Relaxed structures: amorphous SiO2/HfO2 with an oxide layer of 75% Ag and 25% Li

Each slab has the added oxide between SiO2 below and HfO2 above. Learned potentials melted, quenched and relaxed it. DFT then relaxed only its middle, for up to 12 steps.

A slab (Ag6Hf24Li2O100Si24), relaxed in r2SCAN:
156
Lattice="10.5 0 0 0 10.5 0 0 0 28" pbc="T T F"
O 0.8 4.905 5.122
O 2.121 7.28 5.105
O 3.674 9.359 5.411
O 4.831 1.484 5.515
O 0.813 2.128 5.467
O 10.127 7.461 5.477
O 3.021 3.514 5.582
Si 0.868 6.426 5.689
O 6.137 9.443 5.746
Si 1.425 3.586 5.87
O 0.05 10.174 5.88
Si 4.831 10.38 5.989
Si 3.241 7.932 6.077
Si 4.372 2.923 6.271
O 5.405 4.219 6.255
O 4.287 6.705 6.262
Si 9.913 8.779 6.43
O 6.742 6.724 6.498
Si 0.687 0.964 6.617
Si 6.857 8.357 6.742
O 8.355 8.876 6.66
Si 5.452 5.758 6.869
O 1.055 6.288 7.308
O 2.126 0.716 7.359
O 1.073 3.748 7.445
O 2.691 8.242 7.595
O 4.603 10.493 7.582
O 10.264 1.556 7.84
O 4.023 2.496 7.814
O 0.096 8.623 7.892
Si 3.498 0.993 8.212
Si 1.317 7.613 8.198
O 6.269 8.581 8.228
O 5.309 5.519 8.475
Si 0.381 2.865 8.6
O 9.644 3.514 9.467
O 3.351 0.569 9.74
O 1.533 2.58 9.709
O 1.584 7.286 9.738
Si 6.705 8.353 9.783
Si 5.743 5.489 10.037
O 6.351 3.947 10.092
O 6.805 6.764 10.115
O 5.712 1.119 10.337
O 8.16 8.962 10.267
O 5.505 9.102 10.632
Si 4.328 10.276 10.783
Si 6.295 2.517 10.857
Si 9.144 3.33 11.009
Si 1.753 8.177 11.084
O 7.903 2.305 11.229
Si 1.463 3.063 11.244
O 0.298 8.91 11.185
O 3.058 9.095 11.158
O 1.454 4.685 11.321
O 4.733 5.711 11.262
Si 9.208 8.785 11.526
O 8.743 4.745 11.673
O 10.451 2.658 11.807
O 2.663 2.41 12.076
O 5.393 2.829 12.222
O 8.854 7.331 12.18
O 4.321 0.398 12.338
O 1.888 7.109 12.338
Ag 6.771 0.004 12.56
Ag 4.701 7.564 12.625
Si 4.098 1.961 12.715
Si 1.402 5.6 12.656
O 8.954 9.885 12.674
Si 8.92 5.868 12.847
Ag 5.927 5.197 13.197
O 10.451 5.665 13.388
Ag 9.499 1.284 13.702
O 2.235 4.803 13.764
O 7.993 5.612 14.135
O 4.014 2.219 14.294
O 4.884 8.793 14.552
Ag 9.403 8.946 14.692
O 7.268 10.269 14.905
Hf 3.297 3.929 15.079
Li 8.994 4.235 15.056
O 4.572 5.356 15.203
Li 3.168 9.004 15.283
Si 6.128 9.244 15.425
O 8.829 2.419 15.451
O 6.664 7.96 16.335
Ag 0.848 1.138 16.37
Hf 7.824 1.208 16.547
O 2.858 2.575 16.6
O 2.551 7.595 16.615
O 9.7 7.7 16.615
O 5.967 2.333 16.719
O 2.463 5.069 16.731
O 9.637 5.122 16.744
O 2.874 10.296 16.664
O 5.733 10.208 16.751
O 9.446 10.475 16.753
Hf 4.276 6.305 16.988
O 6.23 5.372 17.075
Hf 0.846 6.506 17.137
Hf 7.982 6.457 17.107
Hf 4.294 1.22 17.209
O 8.008 2.658 18.136
O 4.512 7.929 18.227
O 0.773 2.719 18.258
Hf 2.522 3.716 18.341
Hf 6.176 3.733 18.269
Hf 2.601 9.106 18.258
Hf 9.683 9.218 18.278
Hf 9.646 3.806 18.351
Hf 6.238 9.021 18.394
O 0.868 7.884 18.528
O 7.927 7.838 18.558
O 4.344 2.666 18.656
O 4.228 5.188 18.673
O 7.772 10.422 18.702
O 0.874 5.235 18.764
O 7.976 5.17 18.793
O 0.901 10.329 18.786
O 4.328 10.441 18.831
O 2.614 4.027 20.416
O 6.111 4.029 20.418
O 9.613 4.023 20.42
O 2.613 9.275 20.432
O 6.112 9.276 20.432
O 9.612 9.272 20.43
O 2.614 1.301 20.619
O 6.116 1.301 20.621
O 9.614 1.296 20.624
O 2.613 6.553 20.616
O 6.118 6.553 20.621
O 9.615 6.551 20.617
Hf 0.865 0.187 20.915
Hf 4.364 0.188 20.915
Hf 7.863 0.186 20.917
Hf 0.864 5.438 20.902
Hf 4.364 5.441 20.902
Hf 7.866 5.439 20.905
Hf 2.615 2.777 22.001
Hf 6.114 2.777 22.002
Hf 9.615 2.772 22.004
Hf 2.614 8.02 22.011
Hf 6.116 8.022 22.013
Hf 9.616 8.019 22.011
O 0.865 1.629 22.433
O 4.365 1.63 22.432
O 7.864 1.628 22.437
O 0.867 4.067 22.372
O 4.361 4.069 22.372
O 7.86 4.066 22.374
O 0.864 6.873 22.432
O 4.364 6.874 22.431
O 7.87 6.873 22.435
O 0.864 9.314 22.387
O 4.363 9.314 22.387
O 7.859 9.313 22.388

A slab (Ag6Hf24Li2O100Si24), relaxed in r2SCAN:
156
Lattice="10.5 0 0 0 10.5 0 0 0 28" pbc="T T F"
O 8.537 1.519 5.129
O 7.318 6.586 5.231
O 7.627 9.33 5.165
O 8.149 4.062 5.404
O 9.685 7.836 5.361
O 0.241 3.421 5.471
O 1.026 5.926 5.635
Si 9.214 2.897 5.788
O 5.529 4.662 5.776
Si 8.112 7.9 5.795
Si 7.677 0.293 5.859
O 2.837 4.144 6.023
Si 7.079 5.138 5.965
Si 0.442 7.311 6.213
O 6.146 0.677 6.293
Si 1.261 4.443 6.273
O 1.574 8.473 6.479
Si 4.309 4.074 6.701
O 4.557 2.524 7.014
O 8.451 0.153 7.277
O 9.367 2.627 7.386
O 7.882 7.853 7.416
Si 5.653 1.527 7.612
O 7.405 5.312 7.557
O 10.353 6.924 7.664
O 3.285 7.091 7.777
O 0.984 4.418 7.892
Si 2.449 8.462 7.863
Si 8.473 1.536 8.146
O 4.376 4.827 8.136
O 7.002 2.208 8.215
O 3.362 9.729 8.211
Si 7.291 6.694 8.405
O 2.317 1.934 8.539
O 5.745 7.101 8.553
Si 4.351 6.326 8.712
O 4.874 0.986 8.916
Si 1.764 3.412 8.971
Si 3.302 0.624 9.05
Si 10.498 7.679 9.137
O 1.452 8.358 9.133
O 9.466 8.913 9.425
O 9.119 1.068 9.582
O 7.865 6.605 9.881
O 3.872 6.408 10.228
O 10.363 6.547 10.289
Si 8.853 10.106 10.338
O 2.023 3.968 10.379
O 7.229 10.106 10.446
O 2.89 0.207 10.517
Ag 10.281 3.32 10.932
O 5.42 8.392 11.016
Si 8.944 6.262 11.058
O 0.813 1.399 11.505
O 8.672 4.751 11.538
Si 4.6 7.075 11.549
Si 6.196 9.646 11.618
Si 2.229 0.788 11.883
O 9.377 9.836 11.869
Li 6.533 4.539 12.029
O 5.263 0.311 12.227
O 5.405 5.934 12.264
O 8.843 7.275 12.312
O 3.253 1.946 12.417
O 3.424 7.754 12.404
O 5.756 2.92 12.575
Ag 3.428 4.548 12.648
O 7.096 9.143 12.895
O 2.108 10.047 12.948
Si 4.78 1.713 12.983
Si 8.698 8.761 12.958
Ag 10.216 1.702 13.218
Ag 9.78 4.437 13.531
Si 2.778 8.659 13.541
Ag 7.426 2.545 13.8
O 1.468 7.769 14.009
O 9.184 8.927 14.466
O 4.61 1.556 14.578
Li 0.467 9.543 14.701
Ag 6.579 10.4 14.722
O 9.071 1.882 14.824
O 2.9 5.399 14.821
O 3.686 9.003 14.798
O 0.228 5.637 15.019
Si 1.625 6.435 14.992
O 7.741 7.001 16.4
O 2.215 7.198 16.355
O 0.023 10.242 16.436
O 5.162 3.68 16.475
O 7.879 3.659 16.503
O 7.958 0.12 16.598
Hf 4.144 1.774 16.556
O 5.243 10.414 16.614
O 10.341 3.63 16.693
O 4.851 7.013 16.681
Hf 8.951 8.773 16.704
Hf 9.074 1.939 16.795
Hf 3.818 5.199 16.759
O 10.183 7.169 16.835
Hf 3.814 8.858 16.847
Hf 9.076 5.386 16.872
O 2.742 0.357 16.97
O 2.71 3.154 16.993
Hf 6.416 7.043 18.034
Hf 6.563 0.058 18.139
Hf 6.504 3.627 18.061
Hf 1.158 3.674 18.124
Hf 1.116 10.406 18.081
O 2.345 5.39 18.151
Hf 1.149 7.115 18.16
O 7.663 1.886 18.331
O 2.37 8.745 18.311
O 7.598 8.759 18.252
O 0.122 1.757 18.449
O 5.09 1.821 18.437
O 7.646 5.364 18.351
O 5.093 5.257 18.538
O 10.34 5.326 18.583
O 5.099 8.81 18.559
O 10.302 8.865 18.613
O 1.012 0.061 20.238
O 6.257 0.069 20.215
O 1.012 3.554 20.237
O 6.259 3.559 20.216
O 1.01 7.058 20.239
O 6.257 7.063 20.218
O 3.728 0.062 20.418
O 8.984 0.058 20.422
O 3.73 3.561 20.42
O 8.985 3.555 20.424
O 3.728 7.062 20.416
O 8.985 7.059 20.427
Hf 4.847 1.812 20.699
Hf 10.102 1.807 20.719
Hf 4.846 5.312 20.7
Hf 10.099 5.307 20.721
Hf 4.845 8.813 20.697
Hf 10.101 8.81 20.721
Hf 2.267 0.06 21.82
Hf 7.508 0.061 21.803
Hf 2.267 3.558 21.819
Hf 7.507 3.557 21.805
Hf 2.267 7.06 21.819
Hf 7.508 7.06 21.806
O 0.971 1.811 22.196
O 3.416 1.809 22.236
O 6.215 1.816 22.175
O 8.657 1.806 22.238
O 0.97 5.309 22.196
O 3.414 5.311 22.234
O 6.214 5.314 22.173
O 8.654 5.307 22.237
O 0.971 8.811 22.196
O 3.415 8.81 22.235
O 6.215 8.819 22.169
O 8.655 8.81 22.239

A slab (Ag6Hf24Li2O100Si24), relaxed in r2SCAN:
156
Lattice="10.5 0 0 0 10.5 0 0 0 28" pbc="T T F"
O 0.289 7.352 5.108
O 8.168 8.371 5.107
O 5.524 9.154 5.238
O 7.539 0.433 5.267
O 8.546 5.795 5.316
O 2.95 8.216 5.313
O 7.878 3.098 5.642
Si 9.219 7.242 5.641
Si 7.068 9.426 5.709
O 3.415 0.221 5.969
O 9.895 1.526 6.036
O 10.325 4.081 6.013
Si 1.636 7.568 6.035
Si 4.06 9.236 5.968
Si 8.265 1.59 6.144
Si 8.732 4.411 6.135
O 1.94 2.366 6.162
Si 0.412 2.685 6.578
O 2.099 6.208 6.808
Si 2.875 1.327 7.013
O 1.203 8.597 7.225
O 9.375 7.399 7.259
O 7.112 9.356 7.341
O 4.313 8.902 7.519
O 7.849 1.303 7.723
O 4.19 2.051 7.659
O 8.316 4.594 7.679
Si 10.303 8.498 8.022
O 9.588 9.929 7.972
O 1.874 0.763 8.203
O 0.317 2.795 8.207
O 5.764 4.244 8.208
O 3.12 4.274 8.233
Si 2.657 5.803 8.282
Si 8.041 10.284 8.308
Si 4.426 3.384 8.561
O 3.954 6.67 8.738
Si 7.232 4.514 8.861
Si 4.066 8.279 8.965
Si 0.929 1.66 9.182
O 1.48 5.935 9.379
O 7.4 5.948 9.637
O 10.432 8.062 9.563
O 2.724 8.766 9.757
O 5.256 8.84 9.913
O 7.733 9.976 9.858
O 7.546 3.375 9.994
O 10.378 0.788 10.104
O 4.424 3.046 10.114
Si 0.573 6.808 10.369
O 1.749 2.099 10.556
O 9.847 5.913 10.912
Si 8.241 6.175 11.01
O 4.706 0.72 11.194
Si 7.882 9.351 11.346
Si 5.032 9.655 11.307
Si 0.864 1 11.437
O 8.086 7.736 11.445
Si 2.388 8.778 11.367
Si 4.582 2.322 11.539
Si 7.429 3.412 11.627
O 1.449 7.463 11.591
O 1.652 10.136 11.758
O 7.694 5 12.018
O 5.961 2.972 12.135
O 3.862 8.822 12.089
O 6.428 9.514 12.116
O 8.9 10.211 12.218
O 8.418 2.377 12.342
O 3.464 2.603 12.627
O 0.186 1.432 12.824
Si 9.095 1.094 13.114
O 3.523 5.718 13.443
Li 6.672 8.429 13.665
O 1.106 4.522 13.974
Hf 2.971 3.863 14.107
Ag 0.839 6.792 14.133
Ag 9.598 4.572 14.293
Li 5.98 4.881 14.264
O 2.363 8.538 14.356
Ag 2.436 0.272 14.582
O 8.65 0.854 14.607
O 5.766 7.234 14.639
Hf 3.786 7.156 14.694
O 8.091 8.524 14.787
O 7.725 5.06 14.911
O 4.607 4.127 15.332
O 2.353 2.392 15.381
Hf 7.563 6.826 15.801
Ag 0.82 8.977 16.007
Hf 8.017 10.001 16.127
Ag 0.732 4.962 16.439
O 3.137 6.552 16.421
O 6.469 0.547 16.661
O 9.508 6.668 16.686
Ag 8.625 3.686 16.917
O 2.655 0.227 17.047
O 6.16 5.962 17.036
O 9.714 10.147 17.14
Hf 2.319 2.267 17.306
Hf 4.924 4.247 17.297
O 7.257 8.358 17.358
O 0.229 2.544 17.619
O 2.712 4.321 17.61
O 4.292 2.367 17.815
O 6.635 3.275 17.833
O 1.381 8.059 18.313
Hf 6.064 1.404 18.382
Hf 2.748 6.365 18.371
O 4.186 8.028 18.45
Hf 9.898 1.06 18.573
Hf 9.958 7.003 18.58
Hf 6.151 7.178 18.599
Hf 2.88 9.612 18.607
O 7.962 0.659 19.048
O 4.599 5.57 19.015
O 0.832 5.661 19.022
O 4.554 0.158 19.133
O 1.113 0.278 19.139
O 8.066 6.258 19.069
O 2.767 1.716 20.715
O 6.263 1.713 20.713
O 9.766 1.71 20.713
O 2.759 6.964 20.709
O 6.266 6.961 20.711
O 9.768 6.961 20.711
O 2.764 4.438 20.904
O 6.266 4.436 20.905
O 9.765 4.433 20.9
O 2.766 9.69 20.906
O 6.265 9.686 20.903
O 9.766 9.685 20.902
Hf 1.016 0.306 21.196
Hf 4.516 0.306 21.197
Hf 8.016 0.303 21.195
Hf 1.014 5.555 21.193
Hf 4.515 5.553 21.192
Hf 8.017 5.553 21.193
Hf 2.765 2.97 22.297
Hf 6.265 2.968 22.296
Hf 9.765 2.969 22.295
Hf 2.764 8.218 22.293
Hf 6.265 8.218 22.293
Hf 9.765 8.217 22.294
O 1.016 1.678 22.668
O 4.516 1.679 22.67
O 8.015 1.677 22.665
O 1.013 4.12 22.722
O 4.514 4.12 22.722
O 8.017 4.119 22.723
O 1.015 6.927 22.667
O 4.511 6.928 22.66
O 8.017 6.927 22.663
O 1.014 9.369 22.723
O 4.516 9.368 22.722
O 8.014 9.368 22.722

A slab (Ag6Hf24Li2O100Si24), relaxed in r2SCAN:
156
Lattice="10.5 0 0 0 10.5 0 0 0 28" pbc="T T F"
O 8.62 4.161 5.035
O 5.714 4.137 5.227
O 0.747 5.16 5.193
O 2.702 7.331 5.32
O 5.277 7.773 5.507
O 7.341 6.293 5.644
O 3.892 2.138 5.655
Si 7.195 4.681 5.705
O 3.81 9.864 5.832
Si 10.064 4.243 5.854
O 3.202 4.806 5.943
Si 2.022 5.938 5.91
Si 4.367 3.67 6.077
Si 3.845 8.242 6.074
O 0.061 2.708 6.204
O 7.486 8.92 6.293
Si 6.628 7.547 6.361
O 9.301 0.423 6.473
Si 3.911 0.792 6.613
Si 8.727 9.537 7.124
O 7.202 4.192 7.243
O 9.757 8.275 7.206
Si 9.943 1.676 7.328
O 9.688 4.899 7.306
O 1.394 6.51 7.292
O 2.667 0.768 7.623
O 5.21 1.019 7.609
O 4.679 3.568 7.667
O 3.847 7.892 7.678
O 6.277 7.185 7.927
Si 0.535 7.675 8.013
Si 8.517 4.153 8.163
O 8.979 2.593 8.279
O 1.433 8.998 8.256
O 0.371 0.977 8.459
Si 5.148 2.332 8.595
O 8.257 10.079 8.575
Si 1.675 0.043 8.66
Si 4.896 7.31 8.785
O 10.463 6.947 9.327
O 8.203 5.068 9.406
O 4.14 6.015 9.442
O 6.477 2.675 9.456
O 4.033 2.05 9.722
O 5.376 8.128 10.09
O 2.164 0.319 10.162
Si 8.468 10.138 10.225
O 1.78 5.415 10.615
Si 0.45 6.335 10.734
O 10.014 9.926 10.773
O 7.86 1.023 10.879
Si 3.421 1.088 10.861
Si 3.381 5.728 10.871
O 7.724 8.866 10.866
Si 6.99 2.398 10.981
Si 8.172 5.195 10.99
Si 6.507 7.903 11.271
O 9.718 5.504 11.43
O 7.124 6.367 11.384
O 4.338 10.409 11.416
O 7.849 3.692 11.527
O 4.133 4.49 11.594
O 0.717 7.624 11.624
O 3.404 7.011 11.825
O 5.751 2.38 12.03
Si 0.259 9.119 12.01
O 3.148 2.121 12.124
Si 4.381 3.17 12.506
Hf 3.72 8.848 12.464
O 1.676 9.708 12.545
O 5.744 8.323 12.608
O 9.642 8.947 13.184
Ag 10.093 4.394 13.645
Ag 1.153 0.954 13.705
O 4.466 3.53 14.089
O 10.168 6.464 14.378
Si 9.456 7.947 14.447
O 3.791 9.181 14.356
O 10.495 2.475 14.532
Ag 6.268 9.42 14.626
O 7.887 7.789 14.833
Ag 3.559 1.938 15.243
Ag 6.511 4.092 15.332
Li 3.761 5.387 15.48
O 2.506 7.055 15.733
O 10.264 8.473 15.755
Hf 3.305 8.904 16.235
O 2.653 0.366 16.347
Hf 0.629 6.741 16.263
Hf 10.257 2.793 16.384
O 8.537 3.858 16.405
O 0.874 4.577 16.498
O 5.952 6.215 16.477
O 5.167 9.554 16.763
O 10.311 0.797 16.938
Hf 7.549 7.57 16.855
O 3.78 4.605 17.253
O 8.025 9.452 17.264
O 8.985 6.353 17.406
O 1.645 8.891 17.685
Hf 1.585 0.46 18.026
O 1.428 2.523 18.148
O 3.936 7.758 18.15
Hf 1.983 4.498 18.219
Hf 5.104 5.941 18.249
O 1.202 6.457 18.228
Hf 8.816 0.369 18.349
O 8.877 2.419 18.423
Hf 8.611 4.541 18.353
O 6.396 7.646 18.627
Hf 5.366 9.377 18.707
O 6.753 4.931 19.112
Hf 2.248 7.747 19.209
O 3.402 10.217 19.236
O 6.821 0.222 19.264
Ag 6.253 2.501 19.256
O 10.384 4.63 19.267
O 10.491 10.479 19.344
O 3.304 5.674 19.423
Li 0.011 2.754 19.584
O 1.652 3.754 20.936
O 5.151 3.76 20.934
O 8.659 3.754 20.936
O 1.656 9.004 20.944
O 5.155 9.008 20.942
O 8.664 9.003 20.945
O 1.651 1.032 21.139
O 5.153 1.034 21.134
O 8.656 1.03 21.138
O 1.654 6.282 21.137
O 5.155 6.286 21.129
O 8.656 6.283 21.134
Hf 3.405 5.172 21.418
Hf 6.904 5.173 21.417
Hf 10.405 5.169 21.422
Hf 3.402 10.42 21.426
Hf 6.903 10.421 21.426
Hf 10.405 10.418 21.43
Hf 1.652 2.509 22.524
Hf 5.152 2.51 22.518
Hf 8.653 2.507 22.522
Hf 1.655 7.755 22.528
Hf 5.157 7.756 22.524
Hf 8.658 7.754 22.527
O 3.403 1.364 22.949
O 6.901 1.363 22.946
O 3.402 3.804 22.893
O 6.901 3.803 22.888
O 10.403 3.803 22.898
O 3.408 6.609 22.946
O 6.905 6.61 22.945
O 10.404 6.608 22.95
O 3.404 9.052 22.9
O 6.906 9.052 22.898
O 10.408 9.05 22.907
O 10.402 1.361 22.952

A slab (Ag6Hf24Li2O100Si24), relaxed in r2SCAN:
156
Lattice="10.5 0 0 0 10.5 0 0 0 28" pbc="T T F"
O 6.755 5.609 5.193
O 3.919 6.022 5.184
O 9.316 6.219 5.201
O 10.026 8.776 5.2
O 8.464 3.611 5.368
O 1.366 6.71 5.366
O 8.96 0.891 5.582
Si 8.218 5.173 5.767
Si 10.4 7.28 5.768
O 2.693 2.35 5.88
O 5.055 3.831 5.934
Si 5.292 5.45 5.867
O 0.951 0.298 6.048
Si 9.948 10.167 6.05
Si 2.692 6.386 6.218
Si 8.991 2.382 6.287
O 4.995 1.237 6.575
Si 1.38 1.749 6.646
Si 4.161 2.634 6.552
O 0.071 2.704 6.559
O 3.12 7.67 7.112
O 5.401 6.365 7.234
O 5.299 9.043 7.186
O 2.547 5.173 7.311
O 8.339 5.241 7.386
O 10.437 7.407 7.399
O 9.418 9.768 7.548
O 8.08 2.36 7.641
Si 5.199 0.071 7.701
Si 4.609 7.704 7.769
O 3.86 3.095 8.074
O 1.715 1.569 8.209
O 6.625 0.3 8.409
Si 9.597 8.398 8.398
Si 3.162 4.442 8.639
O 3.906 0.121 8.679
O 8.208 7.57 8.667
Si 8.342 5.941 8.827
Si 7.603 1.518 8.973
Si 2.666 0.906 9.351
O 4.382 5.16 9.43
O 4.665 7.714 9.431
O 1.949 4.467 9.724
O 7.182 5.253 9.702
O 9.678 5.851 9.789
O 10.299 8.823 9.755
O 8.834 1.162 9.861
O 6.443 2.298 9.915
O 3.119 2.145 10.272
Si 4.403 6.42 10.433
O 2.062 10.34 10.415
Li 6.25 8.716 10.528
O 2.992 6.374 11.231
Si 2.07 5.003 11.264
Si 6.957 5.281 11.31
Si 9.778 9.055 11.262
Si 9.807 6.105 11.408
O 5.696 6.337 11.431
O 8.196 9.373 11.357
Li 9.316 1.35 11.534
Si 6.239 2.343 11.511
Si 3.234 2.363 11.858
O 0.59 5.234 11.868
O 10.092 7.613 11.925
O 6.593 3.866 11.964
O 8.337 5.744 12.019
O 0.051 10.294 11.982
Si 1.717 10.374 12.021
O 4.786 2.053 12.17
O 2.838 3.901 12.171
O 5.857 9.395 12.228
O 7.246 1.283 12.257
Si 7.241 10.111 12.512
O 2.187 1.354 12.57
O 2.269 9.221 12.944
Ag 5.71 7.832 13.88
O 8.022 10.13 13.914
Ag 3.879 9.872 14.216
Ag 1.137 8.113 14.524
Ag 5.552 4.569 14.579
Ag 8.761 8.329 14.783
O 9.956 6.733 15.219
O 5.724 10.175 15.227
Hf 7.258 1.172 15.254
O 5.88 2.549 15.308
O 4.991 6.496 15.288
O 9.085 1.786 15.761
Ag 0.001 9.796 16.617
O 1.226 1.248 16.864
O 1.183 4.415 16.874
O 9.15 4.452 16.928
O 1.204 7.782 16.94
O 3.974 4.41 16.967
Hf 10.441 6.08 17.015
Hf 10.329 2.764 17.088
O 6.653 8.003 17.052
Hf 5.379 9.717 17.136
O 6.847 0.909 17.161
O 6.442 4.552 17.155
Hf 5.127 6.259 17.245
O 4.112 0.816 17.383
Hf 5.13 2.778 17.365
O 3.99 8.339 17.41
O 8.898 6.458 18.322
O 8.866 9.715 18.375
Hf 2.36 1.121 18.469
O 8.887 2.58 18.524
Hf 2.502 4.478 18.457
Hf 7.843 4.537 18.489
Hf 2.347 7.869 18.529
O 3.572 6.202 18.616
Hf 7.736 8.025 18.701
O 3.554 2.776 18.76
Hf 7.914 0.892 18.862
O 1.027 2.755 18.942
O 1.072 6.167 18.942
O 6.383 2.721 18.991
O 6.43 6.276 19.014
O 1.697 9.759 19.009
O 6.335 9.757 19.034
O 4.561 0.986 20.604
O 9.811 0.992 20.601
O 4.565 4.487 20.604
O 9.814 4.493 20.603
O 4.567 7.992 20.607
O 9.818 7.985 20.605
O 1.836 0.986 20.797
O 7.086 0.988 20.801
O 1.84 4.487 20.799
O 7.09 4.488 20.798
O 1.845 7.986 20.798
O 7.092 7.985 20.8
Hf 0.722 2.737 21.085
Hf 5.971 2.738 21.088
Hf 0.724 6.238 21.088
Hf 5.976 6.237 21.088
Hf 0.725 9.735 21.084
Hf 5.973 9.736 21.089
Hf 3.307 0.985 22.186
Hf 8.556 0.987 22.186
Hf 3.307 4.484 22.188
Hf 8.559 4.487 22.187
Hf 3.311 7.986 22.189
Hf 8.561 7.986 22.188
O 2.158 2.734 22.614
O 4.599 2.736 22.556
O 7.409 2.739 22.615
O 9.849 2.739 22.554
O 2.161 6.237 22.618
O 4.602 6.234 22.557
O 7.412 6.236 22.617
O 9.853 6.237 22.56
O 2.16 9.735 22.613
O 4.602 9.738 22.562
O 7.411 9.735 22.614
O 9.851 9.739 22.552

A slab (Ag6Hf24Li2O100Si24), relaxed in r2SCAN:
156
Lattice="10.5 0 0 0 10.5 0 0 0 28" pbc="T T F"
O 9.346 1.275 5.142
O 10.116 6.56 5.128
O 10.09 9.16 5.058
O 9.196 4.045 5.274
O 2.081 8.043 5.367
Si 0.441 7.893 5.639
O 7.469 5.895 5.808
Si 9.2 10.285 5.834
Si 9.087 5.543 5.919
O 7.614 9.796 5.93
O 4.703 9.292 5.958
O 5.853 1.203 6.124
Si 9.341 2.633 6.063
O 4.55 5.86 6.115
Si 3.198 8.731 6.44
Si 6.062 10.117 6.469
O 5.995 3.833 6.585
Si 6.083 5.442 6.581
O 8.076 2.392 7.043
O 0.166 2.857 6.965
O 2.293 9.936 7.034
Si 6.465 2.39 7.067
O 10.027 10.475 7.239
Si 3.392 6.002 7.316
O 0.282 7.858 7.281
O 1.754 5.787 7.382
O 9.614 5.577 7.496
O 3.493 7.612 7.592
Si 1.002 10.329 7.934
O 6.267 6.156 8.024
Si 0.398 6.431 8.091
O 6.15 9.936 8.086
O 3.85 4.76 8.286
O 8.341 8.064 8.314
O 1.461 1.271 8.515
Si 0.568 2.601 8.507
O 6.029 2.026 8.585
Si 7.094 7.314 8.764
O 1.513 3.812 8.971
Si 5.77 0.571 9.343
O 0.978 9.386 9.26
Si 3.023 4.03 9.493
O 9.931 2.459 9.647
O 0.271 6.51 9.683
Ag 8.825 9.942 9.787
O 4.271 0.434 9.962
O 3.702 2.744 10.108
O 6.651 7.403 10.294
O 6.873 0.301 10.463
O 2.96 5.19 10.614
Si 1.581 9.118 10.745
O 2.59 7.812 10.851
Si 3.159 1.335 10.951
O 1.632 2.138 11.203
Si 0.026 2.293 11.194
Si 10.376 6.92 11.203
O 2.332 10.354 11.357
O 8.847 6.521 11.537
O 0.203 8.49 11.469
Si 2.6 6.381 11.571
Si 7.252 6.852 11.692
O 9.722 1.007 11.777
O 10.214 3.662 12.025
O 6.311 5.555 12.023
Ag 7.526 1.629 12.053
O 1.027 6.114 12.137
O 3.891 1.593 12.46
O 3.676 6.252 12.774
O 7.022 7.878 12.914
Si 5.07 5.472 13.1
O 4.884 3.9 13.353
Si 3.897 2.62 13.687
Hf 0.674 4.274 13.656
Ag 10.014 0.83 13.824
O 2.417 3.298 14.001
O 5.601 6.211 14.434
Si 6.867 7.268 14.44
Ag 7.481 3.982 14.515
O 9.822 3.408 14.733
O 8.148 6.35 14.766
O 4.585 1.949 15.02
O 0.661 5.811 14.957
Li 5.193 10.035 15.238
O 6.497 8.461 15.431
O 9.678 8.517 15.74
O 10.347 1.086 15.907
Ag 2.66 4.785 16.024
Hf 9.695 6.596 16.092
O 7.391 2.583 16.4
Ag 1.992 1.52 16.5
Hf 9.497 2.923 16.67
Hf 5.385 2.626 16.822
O 4.683 4.447 17.022
O 8.784 4.833 17.008
Hf 10.029 9.942 16.996
O 1.458 9.334 17.079
O 5.062 9.911 17.067
O 0.846 3.735 17.263
O 8.002 10.128 17.372
Hf 6.579 8.556 17.482
O 3.738 1.74 17.738
O 8.15 7.242 17.773
O 0.294 6.708 17.889
O 5.47 7.143 18.259
O 9.525 1.666 18.388
O 6.102 1.746 18.617
O 2.708 6.624 18.641
Hf 4.515 0.241 18.745
Hf 1.201 5.061 18.712
Hf 1.47 8.316 18.681
Hf 4.509 5.537 18.759
Hf 8.137 5.537 18.767
Hf 7.794 0.817 18.918
O 10.203 9.385 19.122
O 6.425 4.61 19.236
O 2.975 9.544 19.349
O 6.406 9.69 19.327
O 2.93 4.204 19.353
O 9.83 4.505 19.387
Li 0.67 1.509 19.451
O 1.156 0.365 20.939
O 4.668 0.359 20.944
O 8.167 0.364 20.941
O 1.151 5.612 20.937
O 4.667 5.609 20.939
O 8.155 5.615 20.94
O 1.156 3.089 21.13
O 4.659 3.083 21.128
O 8.157 3.088 21.132
O 1.162 8.339 21.126
O 4.664 8.336 21.131
O 8.163 8.337 21.137
Hf 2.908 4.202 21.418
Hf 6.408 4.206 21.422
Hf 9.906 4.207 21.421
Hf 2.913 9.455 21.423
Hf 6.415 9.455 21.426
Hf 9.912 9.459 21.423
Hf 1.157 1.622 22.522
Hf 4.66 1.621 22.523
Hf 8.159 1.621 22.523
Hf 1.159 6.872 22.517
Hf 4.662 6.869 22.52
Hf 8.161 6.869 22.524
O 2.91 0.33 22.89
O 6.416 0.331 22.895
O 9.912 0.331 22.897
O 2.908 2.771 22.948
O 9.907 2.773 22.95
O 2.909 5.579 22.882
O 6.41 5.58 22.896
O 9.906 5.581 22.892
O 2.91 8.019 22.948
O 9.915 8.022 22.95
O 6.405 2.772 22.952
O 6.41 8.021 22.953
